Relaxed surfaces of Nb3Ti2Ta2B4C4 (Immm)

Miller indices refer to the conventional cell with roughly a = 3.2 Å, b = 3.1 Å, c = 32.0 Å. A slab's termination, or an adsorbate's site, needn't be the most stable one. Unless it was free, the lattice is the bulk crystal's, which may come from another functional.

A (001) slab (4 B, 4 C, 3 Nb, 2 Ta and 2 Ti atoms), relaxed in RPBE with the first 8 atoms held:
15
Lattice="3.129 0 0 0 3.2147 0 0 0 28.9211" pbc="T T F"
C 0 1.607 6.125
Ta 1.564 0 6.299
C 1.564 0 8.33
Ti 0 1.607 8.445
Ti 1.564 0 10.503
C 0 1.607 10.539
C 1.564 0 12.697
Ta 0 1.607 12.653
Nb 1.564 0 14.864
B 0 1.607 15.67
B 1.564 1.607 16.611
Nb 0 0 17.537
B 1.564 1.607 18.495
B 0 1.607 19.397
Nb 1.564 0 20.166

A (001) slab with H added as an adsorbate (16 B, 16 C, 1 H, 12 Nb, 8 Ta and 8 Ti atoms), relaxed in RPBE with the first 32 atoms held:
61
Lattice="0 6.4294 0 -6.258 -3.2147 0 0 0 28.9211" pbc="T T F"
C -3.129 -1.607 6.125
C -3.129 1.607 6.125
C 0 1.607 6.125
C 0 4.822 6.125
Ta -4.693 0 6.299
Ta -1.564 0 6.299
Ta -4.693 3.215 6.299
Ta -1.564 3.215 6.299
C -4.693 0 8.33
C -1.564 0 8.33
C -4.693 3.215 8.33
C -1.564 3.215 8.33
Ti -3.129 -1.607 8.445
Ti -3.129 1.607 8.445
Ti 0 1.607 8.445
Ti 0 4.822 8.445
C -3.129 -1.607 10.539
Ti -4.693 0 10.503
Ti -1.564 0 10.503
C -3.129 1.607 10.539
C 0 1.607 10.539
Ti -4.693 3.215 10.503
Ti -1.564 3.215 10.503
C 0 4.822 10.539
Ta -3.129 -1.607 12.653
C -4.693 0 12.697
C -1.564 0 12.697
Ta -3.129 1.607 12.653
Ta 0 1.607 12.653
C -4.693 3.215 12.697
C -1.564 3.215 12.697
Ta 0 4.822 12.653
Nb -4.693 0 14.865
Nb -1.569 0 14.867
Nb -4.689 3.215 14.867
Nb -1.565 3.215 14.865
B -3.129 -1.607 15.675
B -3.129 1.607 15.675
B 0 1.606 15.671
B 0 4.824 15.671
B -4.692 -1.609 16.611
B -4.692 1.609 16.611
B -1.565 1.606 16.611
B -1.565 4.824 16.611
Nb -3.129 0 17.545
Nb 0 0 17.53
Nb -3.128 3.215 17.545
Nb 0 3.215 17.537
B -4.685 -1.612 18.503
B -4.685 1.612 18.503
B -1.572 1.602 18.504
B -1.572 4.827 18.504
B -3.128 -1.607 19.424
B -3.129 1.607 19.424
B 0 1.634 19.367
B 0 4.795 19.368
Nb -4.699 0 20.153
Nb -1.464 0 20.216
Nb -4.792 3.215 20.216
Nb -1.558 3.215 20.153
H -6.257 3.215 21.552
